Relaxed structures from a DFT study of the aqueous equilibrium [TaO(OH)3(H2O)2] + CH2O2 ⇌ [Ta(CHO2)(OH)4(H2O)] + H2O; ligand, in any protonation state: formate

They can include metastable forms and fragments. Learned potentials proposed many of the starting structures.

A dissolved species (1 C, 7 H, 7 O and 1 Ta atoms, singlet), relaxed in B3LYP-D4 in a continuum of water:
16
pbc="F F F"
Ta -0.922 -0.103 0.226
O 0.882 -1.191 -0.065
C 2.089 -0.974 -0.441
O 2.562 0.14 -0.721
H 2.727 -1.878 -0.507
O -2.09 -1.598 0.534
O 0.49 1.651 -0.147
O -0.946 -0.181 -1.713
O -0.262 -0.05 2.053
O -2.223 1.295 0.412
H 1.379 1.259 -0.398
H -2.588 -2.031 -0.176
H -2.109 2.243 0.249
H -0.255 -0.493 -2.314
H 0.647 2.202 0.638
H 0.619 -0.292 2.371

A dissolved species (1 C, 5 H, 6 O and 1 Ta atoms, singlet), relaxed in B3LYP-D4 in a continuum of water:
13
pbc="F F F"
Ta 0.482 -0.076 -0.374
O -0.472 0.141 1.659
C -1.602 -0.285 1.269
O -1.733 -0.62 0.06
H -2.445 -0.357 1.978
O -0.196 1.712 -0.53
O 2.312 0.492 -0.177
O 0.87 -1.82 0.327
O 0.285 -0.6 -2.197
H -0.656 2.34 0.043
H 2.566 1.41 -0.361
H 0.753 -2.267 1.177
H -0.164 -0.071 -2.875

A dissolved species (1 C, 7 H, 7 O and 1 Ta atoms, singlet), relaxed in B3LYP-D4 in a continuum of water:
16
pbc="F F F"
Ta 0.016 0.477 0.838
O -1.271 -0.71 -0.41
C -1.136 -1.523 -1.39
O -0.068 -1.765 -1.978
H -2.067 -2.031 -1.714
O 1.364 1.486 1.77
O 0.652 -1.231 1.49
O 1.508 -0.056 -0.778
O -0.415 1.897 -0.413
O -1.423 0.75 2.075
H 1.07 -0.753 -1.359
H 1.567 2.417 1.591
H 1.08 -1.96 1.019
H 1.751 0.678 -1.366
H -0.301 1.915 -1.373
H -2.327 0.409 1.999

A dissolved species with 12 outer waters (1 C, 31 H, 19 O and 1 Ta atoms, singlet), relaxed in B3LYP-D4 in a continuum of water:
52
pbc="F F F"
Ta 0.085 -1.559 1.136
O 2.226 -1.932 1.133
C 3.303 -1.277 1.298
O 3.374 -0.044 1.504
H 4.238 -1.87 1.248
O -0.404 -3.396 0.978
O 0.813 0.635 1.234
O 0.432 -1.233 -0.742
O 0.347 -1.519 3.042
O -1.671 -0.78 1.157
H 1.804 0.582 1.326
H -0.872 -3.725 0.16
H -2.064 -0.233 0.423
H 1.213 -0.859 -1.235
H 0.495 1.154 2.025
H 0.977 -0.972 3.571
O -0.256 2.052 -0.92
H 0.199 1.584 -0.18
H -0.245 2.991 -0.684
O 2.429 -0.252 -2.225
H 3.059 0.335 -1.747
H 1.869 0.356 -2.764
O -2.644 0.698 -0.878
H -1.836 1.257 -0.971
H -2.513 -0.047 -1.51
O -0.051 1.964 3.403
H -1.01 1.689 3.379
H -0.043 2.932 3.348
O -1.775 -1.52 -2.3
H -0.935 -1.385 -1.792
H -1.564 -1.25 -3.22
O -4.129 2.026 1.115
H -4.049 2.969 0.903
H -3.7 1.563 0.364
O 4.238 1.331 -0.788
H 4.042 0.957 0.096
H 3.962 2.259 -0.733
O 0.631 1.411 -3.49
H 0.242 1.65 -2.62
H -0.012 0.808 -3.918
O -2.525 0.946 3.147
H -3.11 1.457 2.541
H -2.208 0.219 2.562
O -1.766 -4.095 -1.251
H -1.291 -4.704 -1.837
H -1.818 -3.245 -1.75
O 2.017 0.275 4.295
H 1.354 0.974 4.108
H 2.649 0.342 3.559
O -1.086 -0.447 -4.785
H -1.82 -0.072 -5.297
H -0.598 -1 -5.416

A dissolved species with 12 outer waters (1 C, 31 H, 19 O and 1 Ta atoms, singlet), relaxed in B3LYP-D4 in a continuum of water:
52
pbc="F F F"
Ta -0.645 -0.34 0.459
O 1.382 -1.122 0.457
C 2.518 -0.785 0.941
O 2.767 0.298 1.5
H 3.32 -1.541 0.83
O -1.332 -1.991 -0.129
O 0.432 1.528 1.155
O -0.064 0.36 -1.29
O -0.68 -0.74 2.336
O -2.263 0.74 0.45
H 1.368 1.272 1.372
H -1.215 -2.529 -0.974
H -2.447 1.308 -0.329
H 0.857 0.632 -1.541
H 0.059 1.975 1.962
H -0.239 -0.351 3.146
O 1.82 -2.946 -1.761
H 1.671 -2.351 -1
H 1.993 -2.344 -2.518
O 1.982 -1.146 -3.92
H 2.361 -1.312 -4.795
H 1.006 -1.042 -4.049
O -3.152 1.865 2.787
H -3.816 2.54 2.58
H -2.915 1.459 1.917
O -0.715 -0.873 -3.675
H -1.36 -0.279 -4.124
H -0.555 -0.442 -2.801
O -0.86 -3.302 -2.347
H 0.115 -3.33 -2.184
H -0.957 -2.544 -2.967
O -2.062 2.082 -2.057
H -1.828 3.021 -1.991
H -1.224 1.587 -1.882
O -0.644 2.675 3.343
H -1.614 2.499 3.207
H -0.55 3.63 3.476
O -2.575 0.996 -4.557
H -2.449 1.5 -3.718
H -2.268 1.591 -5.257
O 3.139 0.289 4.274
H 3.177 0.329 3.295
H 3.592 1.09 4.576
O 0.374 0.373 4.507
H 0.101 1.285 4.268
H 1.36 0.376 4.47
O 2.446 0.886 -2.133
H 2.558 1.746 -2.565
H 2.41 0.228 -2.867
O -1.561 -3.262 3.148
H -1.257 -2.373 2.857
H -1.561 -3.213 4.115
